Relaxed structures: Fm-3m TiN(100) on I-42m Ag2BaGeS4(001)

5 cells of TiN(100) on 1 of Ag2BaGeS4(001), with [031] along [010]; the film is strained by +1.8% and +1.8% in the plane and −0.5% along its normal. The learned potential PET-MAD placed the film on the substrate, for up to three pairs of terminations. DFT then relaxed up to 6 Å on each side of the interface, with the rest of the substrate held and the rest of the film rigid, and the same atoms of each slab alone.

The interface (12 Ag, 6 Ba, 6 Ge, 30 N, 24 S and 30 Ti atoms), relaxed in r2SCAN+rVV10:
108
Lattice="6.8125 0 0 0 6.8125 0 0 0 50.4" pbc="T T F"
S 1.258 1.415 7.316
S 5.536 5.429 7.303
Ag 6.803 3.42 7.398
Ge 6.805 0.008 8.48
Ba 3.406 3.408 8.742
S 5.498 1.253 9.813
S 1.311 5.57 9.797
Ag 0 3.415 10.502
Ag 3.403 0 10.612
S 2.094 2.119 11.385
S 4.715 4.698 11.386
Ba 0 0 12.616
Ge 3.406 3.406 12.616
S 4.7 2.113 13.867
S 2.113 4.7 13.867
Ag 3.406 0 14.616
Ag 0 3.406 14.616
S 1.293 1.293 15.365
S 5.519 5.519 15.365
Ge 0 0 16.616
Ba 3.406 3.406 16.616
S 5.519 1.293 17.867
S 1.293 5.519 17.867
Ag 3.406 0 18.616
Ag 0 3.406 18.616
S 2.113 2.113 19.366
S 4.7 4.7 19.366
Ba 0 0 20.617
Ge 3.406 3.406 20.617
S 4.7 2.113 21.868
S 2.113 4.7 21.868
Ag 3.406 0 22.617
Ag 0 3.406 22.617
S 1.293 1.293 23.366
S 5.519 5.519 23.366
Ge 0 0 24.617
Ba 3.406 3.406 24.617
S 5.51 1.285 25.874
S 1.304 5.529 25.874
Ag 0.001 3.407 26.529
Ag 3.406 0.003 26.889
S 2.095 2.148 27.418
S 4.719 4.669 27.413
Ba 0.001 0.002 28.558
Ge 3.408 3.411 28.715
S 4.696 2.051 29.924
S 2.122 4.771 29.925
Ag 3.406 0.006 30.078
N 3.414 0.007 32.537
N 6.168 1.364 32.531
N 2.039 2.724 32.531
N 4.788 4.103 32.531
N 0.66 5.463 32.531
Ti 4.138 2.087 32.577
Ti 2.69 4.74 32.577
Ti 1.358 0.72 32.661
Ti 0.007 3.414 32.657
Ti 5.469 6.108 32.662
Ti 3.414 0.007 34.638
N 1.367 0.694 34.616
N 4.098 2.049 34.61
Ti 2.093 2.728 34.645
N 0.008 3.414 34.619
Ti 4.734 4.099 34.645
N 2.729 4.778 34.61
N 5.46 6.133 34.616
Ti 6.111 1.376 34.653
Ti 0.716 5.451 34.653
N 3.414 0.008 36.745
Ti 1.374 0.692 36.715
Ti 4.108 2.06 36.708
N 2.052 2.731 36.748
Ti 0.008 3.414 36.713
N 4.776 4.097 36.748
Ti 2.721 4.767 36.708
Ti 5.455 6.136 36.715
N 6.142 1.37 36.75
N 0.687 5.458 36.75
Ti 3.414 0.008 38.837
N 1.373 0.69 38.811
Ti 6.139 1.371 38.837
N 4.098 2.052 38.811
Ti 2.051 2.733 38.837
N 0.01 3.415 38.811
Ti 4.776 4.096 38.837
N 2.735 4.777 38.811
Ti 0.689 5.458 38.837
N 5.46 6.14 38.811
N 3.416 0.007 40.927
Ti 1.371 0.688 40.907
N 6.141 1.37 40.927
Ti 4.096 2.05 40.907
N 2.054 2.732 40.927
Ti 0.009 3.413 40.907
N 4.779 4.095 40.927
Ti 2.734 4.775 40.907
N 0.691 5.457 40.927
Ti 5.459 6.138 40.907
Ti 3.417 0.006 42.89
Ti 6.142 1.368 42.89
Ti 2.054 2.731 42.89
Ti 4.779 4.093 42.89
Ti 0.692 5.456 42.89
N 1.375 0.69 43.054
N 4.099 2.052 43.054
N 0.012 3.415 43.054
N 2.737 4.777 43.054
N 5.462 6.14 43.054

The strained slab of Fm-3m TiN(100) alone (30 N and 30 Ti atoms), relaxed in r2SCAN+rVV10:
60
Lattice="6.8125 0 0 0 6.8125 0 0 0 24" pbc="T T F"
N 3.417 0.013 6.725
N 6.143 1.375 6.725
N 2.055 2.738 6.725
N 4.78 4.1 6.725
N 0.692 5.463 6.725
Ti 1.373 0.694 6.884
Ti 4.098 2.056 6.884
Ti 0.011 3.419 6.884
Ti 2.736 4.781 6.884
Ti 5.461 6.144 6.884
N 1.373 0.694 8.845
N 4.098 2.057 8.844
N 0.011 3.419 8.844
N 2.736 4.782 8.844
N 5.461 6.144 8.844
Ti 3.417 0.013 8.877
Ti 6.142 1.376 8.877
Ti 2.055 2.738 8.877
Ti 4.78 4.101 8.877
Ti 0.692 5.463 8.877
Ti 1.373 0.694 10.931
Ti 4.098 2.057 10.931
Ti 0.011 3.42 10.931
Ti 2.736 4.781 10.931
Ti 5.461 6.145 10.931
N 3.417 0.013 10.976
N 6.142 1.376 10.976
N 2.055 2.738 10.976
N 4.78 4.101 10.976
N 0.693 5.463 10.976
N 1.375 0.695 13.037
N 4.1 2.058 13.037
N 0.013 3.42 13.037
N 2.738 4.782 13.037
N 5.463 6.145 13.037
Ti 3.416 0.014 13.063
Ti 6.141 1.376 13.063
Ti 2.053 2.739 13.063
Ti 4.778 4.101 13.063
Ti 0.691 5.464 13.063
Ti 1.373 0.693 15.133
Ti 4.098 2.056 15.133
Ti 0.011 3.418 15.133
Ti 2.736 4.781 15.133
Ti 5.461 6.143 15.133
N 3.418 0.013 15.153
N 6.143 1.375 15.153
N 2.056 2.737 15.153
N 4.781 4.1 15.153
N 0.693 5.463 15.153
Ti 3.419 0.011 17.116
Ti 6.144 1.374 17.116
Ti 2.056 2.736 17.116
Ti 4.781 4.099 17.116
Ti 0.694 5.461 17.116
N 1.377 0.695 17.28
N 4.102 2.058 17.28
N 0.014 3.42 17.28
N 2.739 4.783 17.28
N 5.464 6.145 17.28
